Relaxed structures from a DFT study of SiMe3(NMe2) adsorbed on fluorinated bixbyite In2O3(111), with 3.4 bridging F per nm²

They can include metastable forms and reference structures, such as a clean host or a free molecule. Learned potentials proposed many of the starting structures, and made any amorphous part.

A slab (C5F12H15In48NO66Si), relaxed in r2SCAN+rVV10 with the first 43 atoms held:
148
Lattice="14.3236 0 0 -7.1618 12.4046 0 0 0 30" pbc="T T F"
F 4.151 0.143 5.001
F 12.12 3.526 5
F 5.206 8.733 5
F -0.077 6.39 5.285
F 1.662 9.144 5.285
F -1.592 9.274 5.285
O 3.451 6.006 5.653
O -3.689 6.41 5.653
O 0.231 12.391 5.653
O 8.844 3.03 5.839
O 5.36 3.228 5.839
O 7.274 6.145 5.839
O 10.521 0.148 5.889
O 2.026 3.216 5.889
O 8.93 9.039 5.889
In -1.907 5.341 6.19
In 3.485 8.084 6.189
In -1.586 11.382 6.19
In 3.672 1.929 6.34
In 7.034 1.99 6.258
In 10.812 2.217 6.339
In 9.079 5.097 6.258
In 5.365 5.315 6.258
In 6.994 8.256 6.339
In -0.003 8.269 6.433
In 1.715 5.209 6.535
In -3.512 8.311 6.535
In 1.789 11.287 6.535
In 0.351 2.24 6.654
In -5.401 10.977 6.654
In 5.042 11.591 6.654
O 1.878 0.639 6.799
O 12.827 1.309 6.797
O 6.772 10.455 6.797
O -0.246 4.362 7.107
O 3.502 10.012 7.106
O -3.265 10.432 7.107
O 5.278 0.785 7.202
O 11.001 4.179 7.202
O 5.2 7.438 7.201
O -1.668 7.31 7.318
O 1.661 7.307 7.317
O -0.001 10.191 7.318
O 7.313 2.241 8.329
O 5.447 4.942 8.326
O 8.706 5.201 8.323
O 10.554 1.842 8.537
O 3.482 2.337 8.532
O 7.444 8.218 8.533
O 1.924 4.872 8.712
O -3.905 8.284 8.708
O 1.972 11.645 8.707
O 0.296 2.038 8.842
O -5.563 11.135 8.832
O 5.263 11.651 8.834
In 2.059 0.867 9.144
In 12.547 1.355 9.147
In 6.879 10.183 9.147
In 5.421 1.283 9.207
In 10.487 4.041 9.201
In 5.561 7.064 9.204
In -3.58 10.325 9.303
In 3.576 10.336 9.304
In 7.155 4.13 9.366
In -0.006 4.166 9.355
In 8.896 6.98 9.45
In 8.758 1.202 9.466
In 3.818 4.214 9.451
In 1.756 6.911 9.489
In -2.051 7.376 9.486
In 0.276 10.487 9.465
O 1.898 9.023 9.777
O -1.6 9.535 9.775
O -1.929 3.394 9.925
O -0.298 6.247 9.864
O 5.181 9.039 9.929
O -3.258 12.367 9.922
O 6.879 0.044 10.129
O 10.811 5.925 10.101
O 3.761 6.421 10.114
O 5.599 3.038 10.378
O 8.883 3.322 10.382
O 6.989 6.03 10.375
O 1.666 0.952 11.281
O 12.649 0.962 11.298
O 7.16 10.476 11.293
O 3.322 4.066 11.448
O 9.124 0.845 11.471
O 9.008 7.479 11.459
O -3.895 10.215 11.505
O 3.628 10.663 11.51
O 0.236 3.95 11.593
O 1.523 6.963 11.811
O -1.925 7.625 11.788
O 0.383 10.201 11.819
In 2.124 9.08 11.949
In -1.772 9.686 11.945
In -1.723 3.067 12.077
In 5.363 9.4 12.095
In -3.659 12.34 12.085
In -0.353 6.1 12.198
In 7.16 12.398 12.156
In 7.33 0.001 12.317
In 3.517 6.044 12.289
In 10.613 6.327 12.274
In 10.842 0.181 12.442
In 1.894 2.898 12.422
In 8.732 9.302 12.431
In 8.952 2.947 12.459
In 5.232 3.156 12.453
In 7.266 6.282 12.453
O -2.097 5.036 12.721
O 3.802 8.128 12.757
O -1.776 11.609 12.752
O 7.047 2.104 12.881
O 8.936 5.044 12.878
O 5.457 5.228 12.873
O 3.668 1.826 12.999
O 10.889 2.251 13.027
O 6.916 8.304 13.011
F 0.103 1.813 13.344
F -5.561 11.398 13.325
F 5.493 11.504 13.326
F 1.954 11.905 13.646
F 2.274 4.678 13.673
F -4.168 8.168 13.651
H -0.376 8.917 14.009
H 1.65 7.646 14.27
H -1.986 8.17 14.315
N -0.307 6.884 14.587
C -0.946 8.217 14.637
H -1.134 3.443 14.892
H 10.971 5.12 14.877
C 1.1 7.07 15.018
H 0.527 4.045 15.054
H 1.601 6.11 15.121
H -3.396 6.81 15.419
C -0.463 4.038 15.513
C -2.987 5.82 15.631
H -0.916 8.635 15.65
Si -1.133 5.753 15.77
H 1.149 7.62 15.962
H -0.371 3.52 16.471
H 10.918 5.51 16.593
C -0.665 6.345 17.486
H 0.395 6.212 17.709
H -0.924 7.389 17.672
H -1.225 5.746 18.209

A slab (C5F12H15In48NO66Si), relaxed in r2SCAN+rVV10 with the first 43 atoms held:
148
Lattice="14.3236 0 0 -7.1618 12.4046 0 0 0 30" pbc="T T F"
F 4.151 0.143 5.001
F 12.12 3.526 5
F 5.206 8.733 5
F -0.077 6.39 5.285
F 1.662 9.144 5.285
F -1.592 9.274 5.285
O 3.451 6.006 5.653
O -3.689 6.41 5.653
O 0.231 12.391 5.653
O 8.844 3.03 5.839
O 5.36 3.228 5.839
O 7.274 6.145 5.839
O 10.521 0.148 5.889
O 2.026 3.216 5.889
O 8.93 9.039 5.889
In -1.907 5.341 6.19
In 3.485 8.084 6.189
In -1.586 11.382 6.19
In 3.672 1.929 6.34
In 7.034 1.99 6.258
In 10.812 2.217 6.339
In 9.079 5.097 6.258
In 5.365 5.315 6.258
In 6.994 8.256 6.339
In -0.003 8.269 6.433
In 1.715 5.209 6.535
In -3.512 8.311 6.535
In 1.789 11.287 6.535
In 0.351 2.24 6.654
In -5.401 10.977 6.654
In 5.042 11.591 6.654
O 1.878 0.639 6.799
O 12.827 1.309 6.797
O 6.772 10.455 6.797
O -0.246 4.362 7.107
O 3.502 10.012 7.106
O -3.265 10.432 7.107
O 5.278 0.785 7.202
O 11.001 4.179 7.202
O 5.2 7.438 7.201
O -1.668 7.31 7.318
O 1.661 7.307 7.317
O -0.001 10.191 7.318
O 7.311 2.261 8.323
O 5.442 4.947 8.329
O 8.715 5.213 8.326
O 10.553 1.845 8.532
O 3.476 2.34 8.537
O 7.441 8.217 8.531
O 1.934 4.871 8.706
O -3.909 8.299 8.712
O 1.962 11.641 8.708
O 0.293 2.017 8.834
O -5.549 11.125 8.842
O 5.259 11.651 8.831
In 2.058 0.858 9.147
In 12.538 1.352 9.148
In 6.879 10.184 9.144
In 5.415 1.298 9.201
In 10.495 4.053 9.204
In 5.559 7.064 9.206
In -0.002 4.136 9.305
In 3.567 10.338 9.302
In 8.755 1.207 9.45
In 7.157 4.139 9.366
In -3.555 10.323 9.355
In 3.82 4.216 9.466
In 1.779 6.919 9.465
In 8.898 6.987 9.451
In -2.059 7.425 9.489
In 0.247 10.489 9.486
O -0.3 6.245 9.776
O 1.892 9.019 9.774
O -1.928 3.394 9.93
O 5.173 9.039 9.922
O -1.606 9.536 9.864
O -3.262 12.374 9.924
O 6.884 0.076 10.1
O 10.838 5.934 10.113
O 3.757 6.421 10.129
O 5.595 3.047 10.382
O 8.886 3.333 10.376
O 6.989 6.034 10.377
O 1.666 0.964 11.299
O 12.651 0.961 11.294
O 7.149 10.482 11.281
O 9.018 7.492 11.448
O 9.132 0.859 11.458
O 0.255 3.927 11.51
O 3.328 4.076 11.47
O 3.628 10.666 11.505
O -3.863 10.222 11.592
O 1.477 6.968 11.818
O -1.898 7.601 11.809
O 0.401 10.254 11.788
In -0.365 6.021 11.948
In 2.109 9.091 11.944
In -1.707 3.056 12.096
In 5.351 9.399 12.085
In -3.647 12.359 12.076
In 14.315 0.001 12.157
In -1.708 9.656 12.199
In 7.333 0.045 12.274
In 3.495 6.052 12.316
In 10.633 6.333 12.288
In 10.848 0.187 12.432
In 1.894 2.921 12.442
In 8.72 9.312 12.423
In 8.966 2.966 12.453
In 5.235 3.173 12.459
In 7.275 6.292 12.452
O -1.754 11.699 12.72
O -2.028 5.043 12.756
O 3.776 8.133 12.752
O 7.059 2.139 12.879
O 8.957 5.061 12.873
O 5.457 5.245 12.88
O 3.664 1.844 13.026
O 10.892 2.259 13.012
O 6.905 8.31 12.999
F 0.051 1.892 13.326
F -5.649 11.403 13.346
F 5.485 11.518 13.326
F 2.168 4.755 13.646
F -4.25 8.093 13.672
F 1.988 11.924 13.65
H 0.743 8.25 14.011
H -1.379 7.137 14.26
H 0.903 10.018 14.311
C 0.423 9.095 14.636
N -1.051 9.211 14.587
H 6.154 0.309 14.881
H -3.59 11.652 14.861
C -1.595 7.898 15.014
H -2.676 7.949 15.124
H -3.934 9.923 15.073
C -3.428 10.788 15.507
H 0.452 11.902 15.481
H 0.771 8.865 15.65
C -0.616 12.051 15.655
Si -1.615 10.486 15.775
H -1.139 7.574 15.954
H -3.917 11.006 16.459
H 6.451 0.174 16.608
C -1.363 9.768 17.488
H -2.032 8.931 17.698
H -0.339 9.441 17.679
H -1.588 10.552 18.215

A slab (C5F12H15In48NO66Si), relaxed in r2SCAN+rVV10 with the first 43 atoms held:
148
Lattice="14.3236 0 0 -7.1618 12.4046 0 0 0 30" pbc="T T F"
F 4.151 0.143 5.001
F 12.12 3.526 5
F 5.206 8.733 5
F -0.077 6.39 5.285
F 1.662 9.144 5.285
F -1.592 9.274 5.285
O 3.451 6.006 5.653
O -3.689 6.41 5.653
O 0.231 12.391 5.653
O 8.844 3.03 5.839
O 5.36 3.228 5.839
O 7.274 6.145 5.839
O 10.521 0.148 5.889
O 2.026 3.216 5.889
O 8.93 9.039 5.889
In -1.907 5.341 6.19
In 3.485 8.084 6.189
In -1.586 11.382 6.19
In 3.672 1.929 6.34
In 7.034 1.99 6.258
In 10.812 2.217 6.339
In 9.079 5.097 6.258
In 5.365 5.315 6.258
In 6.994 8.256 6.339
In -0.003 8.269 6.433
In 1.715 5.209 6.535
In -3.512 8.311 6.535
In 1.789 11.287 6.535
In 0.351 2.24 6.654
In -5.401 10.977 6.654
In 5.042 11.591 6.654
O 1.878 0.639 6.799
O 12.827 1.309 6.797
O 6.772 10.455 6.797
O -0.246 4.362 7.107
O 3.502 10.012 7.106
O -3.265 10.432 7.107
O 5.278 0.785 7.202
O 11.001 4.179 7.202
O 5.2 7.438 7.201
O -1.668 7.31 7.318
O 1.661 7.307 7.317
O -0.001 10.191 7.318
O 7.311 2.258 8.324
O 5.448 4.944 8.328
O 8.718 5.213 8.326
O 10.556 1.845 8.528
O 3.477 2.343 8.534
O 7.441 8.219 8.532
O 1.933 4.874 8.707
O -3.907 8.301 8.713
O 1.963 11.636 8.707
O 0.293 2.019 8.832
O -5.552 11.123 8.841
O 5.258 11.65 8.832
In 2.055 0.859 9.137
In 12.539 1.35 9.145
In 6.878 10.186 9.145
In 5.418 1.292 9.202
In 10.498 4.057 9.206
In 5.564 7.065 9.205
In -0.003 4.14 9.303
In 3.564 10.339 9.307
In 8.761 1.204 9.441
In 7.159 4.136 9.367
In 8.899 6.988 9.448
In -3.553 10.324 9.355
In 3.822 4.217 9.461
In 1.779 6.921 9.468
In -2.058 7.429 9.492
In 0.243 10.479 9.489
O -0.31 6.248 9.777
O 1.88 9.03 9.79
O -1.926 3.391 9.922
O 5.173 9.041 9.925
O -1.607 9.53 9.881
O -3.27 12.376 9.908
O 6.893 0.061 10.093
O 10.842 5.942 10.117
O 3.765 6.424 10.119
O 5.597 3.04 10.382
O 8.89 3.335 10.375
O 6.991 6.031 10.377
O 1.658 0.969 11.291
O 12.654 0.956 11.292
O 7.151 10.486 11.288
O 9.141 0.856 11.445
O 9.014 7.493 11.442
O 0.258 3.928 11.505
O 3.332 4.082 11.466
O 3.623 10.662 11.515
O -3.872 10.226 11.591
O 1.492 6.953 11.773
O -1.888 7.61 11.864
O 0.384 10.224 11.874
In -0.362 6.026 11.951
In 2.104 9.083 11.963
In -1.703 3.047 12.084
In 5.348 9.399 12.088
In -3.669 12.379 12.059
In 14.318 0.001 12.166
In -1.744 9.672 12.238
In 7.346 0.046 12.267
In 3.502 6.052 12.307
In 10.634 6.341 12.292
In 10.848 0.188 12.438
In 1.893 2.931 12.438
In 8.715 9.312 12.417
In 8.972 2.969 12.452
In 5.238 3.168 12.46
In 7.277 6.29 12.45
O -1.768 11.75 12.638
O -2.029 5.03 12.724
O 3.776 8.128 12.758
O 7.068 2.139 12.877
O 8.961 5.064 12.875
O 5.461 5.241 12.879
O 3.652 1.858 13.024
O 10.895 2.26 13.01
O 6.902 8.309 12.998
F 0.05 1.892 13.327
F 5.492 11.519 13.331
F -5.619 11.411 13.357
F 2.16 4.763 13.645
F -4.262 8.091 13.659
F 1.993 11.972 13.659
H 0.592 7.725 13.856
H -2.228 6.173 14.607
H 0.485 10.36 14.586
H -0.79 11.59 14.674
N -1.512 9.615 14.775
H -3.031 11.083 14.753
C 0.59 7.588 14.943
H 0.816 6.534 15.127
C -0.458 10.626 15.058
H -3.592 9.442 15.152
H 1.426 8.171 15.338
C -2.792 10.164 15.292
C -2.32 6.757 15.526
H -3.344 7.12 15.612
Si -1.053 8.103 15.662
H -0.296 10.74 16.134
H -2.14 6.057 16.348
H -2.704 10.421 16.354
C -0.848 8.482 17.484
H -0.079 9.223 17.706
H -1.782 8.806 17.947
H -0.553 7.553 17.98

A slab (C5F12H15In48NO66Si), relaxed in r2SCAN+rVV10 with the first 43 atoms held:
148
Lattice="14.3236 0 0 -7.1618 12.4046 0 0 0 30" pbc="T T F"
F 4.151 0.143 5.001
F 12.12 3.526 5
F 5.206 8.733 5
F -0.077 6.39 5.285
F 1.662 9.144 5.285
F -1.592 9.274 5.285
O 3.451 6.006 5.653
O -3.689 6.41 5.653
O 0.231 12.391 5.653
O 8.844 3.03 5.839
O 5.36 3.228 5.839
O 7.274 6.145 5.839
O 10.521 0.148 5.889
O 2.026 3.216 5.889
O 8.93 9.039 5.889
In -1.907 5.341 6.19
In 3.485 8.084 6.189
In -1.586 11.382 6.19
In 3.672 1.929 6.34
In 7.034 1.99 6.258
In 10.812 2.217 6.339
In 9.079 5.097 6.258
In 5.365 5.315 6.258
In 6.994 8.256 6.339
In -0.003 8.269 6.433
In 1.715 5.209 6.535
In -3.512 8.311 6.535
In 1.789 11.287 6.535
In 0.351 2.24 6.654
In -5.401 10.977 6.654
In 5.042 11.591 6.654
O 1.878 0.639 6.799
O 12.827 1.309 6.797
O 6.772 10.455 6.797
O -0.246 4.362 7.107
O 3.502 10.012 7.106
O -3.265 10.432 7.107
O 5.278 0.785 7.202
O 11.001 4.179 7.202
O 5.2 7.438 7.201
O -1.668 7.31 7.318
O 1.661 7.307 7.317
O -0.001 10.191 7.318
O 7.313 2.247 8.328
O 5.446 4.944 8.326
O 8.708 5.204 8.324
O 10.552 1.841 8.534
O 3.481 2.335 8.532
O 7.443 8.22 8.528
O 1.922 4.872 8.712
O -3.901 8.288 8.707
O 1.97 11.643 8.707
O 0.3 2.036 8.841
O -5.561 11.134 8.832
O 5.262 11.65 8.831
In 2.058 0.865 9.146
In 12.547 1.352 9.137
In 6.88 10.185 9.145
In 5.418 1.287 9.206
In 10.491 4.047 9.202
In 5.556 7.064 9.205
In -3.579 10.323 9.308
In 3.573 10.334 9.302
In 7.157 4.133 9.367
In -0.007 4.167 9.355
In 3.817 4.214 9.448
In 8.896 6.986 9.441
In 8.756 1.203 9.462
In 1.752 6.91 9.492
In -2.04 7.377 9.489
In 0.273 10.486 9.468
O 1.9 9.014 9.777
O -1.603 9.519 9.79
O -1.926 3.386 9.908
O -0.293 6.25 9.881
O 5.183 9.042 9.921
O -3.26 12.366 9.925
O 6.873 0.049 10.12
O 10.819 5.941 10.092
O 3.752 6.42 10.116
O 5.601 3.04 10.377
O 8.888 3.328 10.382
O 6.985 6.033 10.374
O 1.663 0.951 11.289
O 12.651 0.952 11.291
O 7.164 10.482 11.292
O 3.322 4.061 11.441
O 9.007 7.489 11.444
O 9.118 0.846 11.466
O -3.889 10.213 11.516
O 3.626 10.665 11.505
O 0.237 3.94 11.591
O 0.389 10.221 11.775
O 1.51 6.966 11.864
O -1.89 7.626 11.874
In 2.12 9.079 11.95
In -1.761 9.686 11.964
In -1.729 3.038 12.059
In 5.37 9.408 12.083
In -3.656 12.338 12.088
In -0.348 6.059 12.238
In 7.159 12.401 12.166
In 7.327 0.008 12.308
In 3.51 6.039 12.291
In 10.605 6.34 12.267
In 10.834 0.175 12.438
In 1.897 2.893 12.417
In 8.732 9.301 12.437
In 8.957 2.954 12.46
In 5.233 3.158 12.45
In 7.261 6.287 12.452
O -2.135 4.999 12.636
O 3.816 8.134 12.723
O -1.77 11.612 12.758
O 7.049 2.11 12.88
O 8.932 5.053 12.877
O 5.452 5.23 12.874
O 3.672 1.824 12.999
O 10.884 2.235 13.024
O 6.914 8.306 13.009
F -5.565 11.402 13.331
F 5.493 11.503 13.327
F 0.084 1.834 13.356
F 1.952 11.894 13.645
F 2.283 4.67 13.659
F -4.208 8.146 13.659
H 0.167 9.079 13.87
H 2.911 7.407 14.6
H -2.071 7.636 14.581
H -0.92 4.237 14.748
H -2.489 5.915 14.676
N -0.419 6.289 14.774
C 0.266 9.129 14.959
C -1.824 6.69 15.056
H 0.779 4.58 15.153
H 1.054 9.858 15.167
C -0.249 4.907 15.29
H -0.669 9.543 15.346
C 2.456 7.033 15.52
H 2.659 5.966 15.604
Si 0.654 7.446 15.665
H -2.003 6.777 16.132
H 2.972 7.54 16.341
H -0.518 4.851 16.351
C 0.23 7.418 17.487
H -0.798 7.698 17.715
H 0.431 6.447 17.944
H 0.879 8.143 17.985

A slab (C5F12H15In48NO66Si), relaxed in r2SCAN+rVV10 with the first 43 atoms held:
148
Lattice="14.3236 0 0 -7.1618 12.4046 0 0 0 30" pbc="T T F"
F 4.151 0.143 5.001
F 12.12 3.526 5
F 5.206 8.733 5
F -0.077 6.39 5.285
F 1.662 9.144 5.285
F -1.592 9.274 5.285
O 3.451 6.006 5.653
O -3.689 6.41 5.653
O 0.231 12.391 5.653
O 8.844 3.03 5.839
O 5.36 3.228 5.839
O 7.274 6.145 5.839
O 10.521 0.148 5.889
O 2.026 3.216 5.889
O 8.93 9.039 5.889
In -1.907 5.341 6.19
In 3.485 8.084 6.189
In -1.586 11.382 6.19
In 3.672 1.929 6.34
In 7.034 1.99 6.258
In 10.812 2.217 6.339
In 9.079 5.097 6.258
In 5.365 5.315 6.258
In 6.994 8.256 6.339
In -0.003 8.269 6.433
In 1.715 5.209 6.535
In -3.512 8.311 6.535
In 1.789 11.287 6.535
In 0.351 2.24 6.654
In -5.401 10.977 6.654
In 5.042 11.591 6.654
O 1.878 0.639 6.799
O 12.827 1.309 6.797
O 6.772 10.455 6.797
O -0.246 4.362 7.107
O 3.502 10.012 7.106
O -3.265 10.432 7.107
O 5.278 0.785 7.202
O 11.001 4.179 7.202
O 5.2 7.438 7.201
O -1.668 7.31 7.318
O 1.661 7.307 7.317
O -0.001 10.191 7.318
O 7.288 2.266 8.356
O 5.46 4.962 8.365
O 8.739 5.244 8.362
O 10.521 1.845 8.536
O 3.481 2.353 8.578
O 7.475 8.22 8.574
O 1.925 4.899 8.746
O -3.891 8.272 8.745
O 1.952 11.638 8.718
O 0.283 2.01 8.827
O -5.547 11.123 8.843
O 5.227 11.65 8.83
In 2.053 0.862 9.143
In 12.525 1.35 9.122
In 6.854 10.207 9.085
In 5.41 1.308 9.213
In 10.462 4.021 9.186
In 5.617 7.079 9.194
In -0.03 4.142 9.275
In -3.56 10.328 9.298
In 3.546 10.321 9.319
In 7.158 4.16 9.391
In -2.019 7.337 9.398
In 8.733 1.193 9.46
In 3.806 4.227 9.529
In 1.78 6.948 9.489
In 0.274 10.472 9.481
In 8.926 7.006 9.556
O 12.359 3.399 9.917
O 1.877 9.027 9.873
O 5.179 9.051 9.921
O -1.596 9.418 9.883
O -3.251 12.357 9.949
O -0.297 6.256 9.971
O 6.844 0.032 10.143
O 10.88 5.927 10.142
O 3.808 6.434 10.088
O 5.556 3.083 10.428
O 8.871 3.361 10.419
O 7.08 6.099 10.446
O 7.133 10.542 11.223
O 12.621 0.941 11.272
O 1.678 0.954 11.312
O 0.273 3.735 11.379
O 9.099 0.863 11.473
O 3.587 10.677 11.545
O 3.297 4.194 11.634
O -3.872 10.228 11.566
O 9.233 7.476 11.714
O 1.622 6.955 11.865
O 0.347 10.251 11.858
In -1.75 9.832 11.979
In -1.704 2.999 12.058
In 2.093 9.115 12.133
In 5.361 9.472 12.058
In -3.661 12.403 12.109
In -0.021 0.037 12.153
In 0.022 5.71 12.158
In 3.702 6.192 12.217
In 7.317 0.039 12.343
In 10.694 6.016 12.251
In 8.637 9.419 12.256
In 10.828 0.196 12.436
F -2.091 7.777 12.352
In 1.873 2.877 12.463
In 8.936 2.907 12.481
In 5.241 3.192 12.516
In 7.341 6.306 12.533
O -1.859 5.039 12.744
O 3.893 8.184 12.772
O -1.801 11.713 12.84
O 7.03 2.12 12.93
O 5.531 5.271 12.937
O 10.894 2.268 13.015
O 8.979 4.995 12.969
O 6.954 8.361 12.967
O 3.65 1.883 13.062
F 0.005 1.861 13.35
F -5.62 11.395 13.334
F 5.525 11.515 13.317
H -0.267 8.15 13.635
F 1.288 4.633 13.653
F 1.956 11.988 13.696
O 1.544 8.798 14.36
C 0.207 8.355 14.595
H 4.798 9.419 14.981
H 3.602 10.728 14.958
H 4.008 6.719 15.109
H -0.368 9.122 15.121
H 0.188 7.429 15.18
H 2.369 6.136 15.432
C 3.947 9.851 15.508
Si 2.592 8.611 15.713
C 3.141 6.836 15.765
H 4.296 10.19 16.486
H 1.75 11.039 16.666
H 3.455 6.537 16.767
N 1.663 8.981 17.101
H 0.159 10.473 17.185
C 1.24 10.35 17.341
H 1.291 7.007 17.709
H -0.132 8.061 17.75
C 0.955 8.022 17.92
H 1.46 10.654 18.371
H 1.124 8.219 18.985
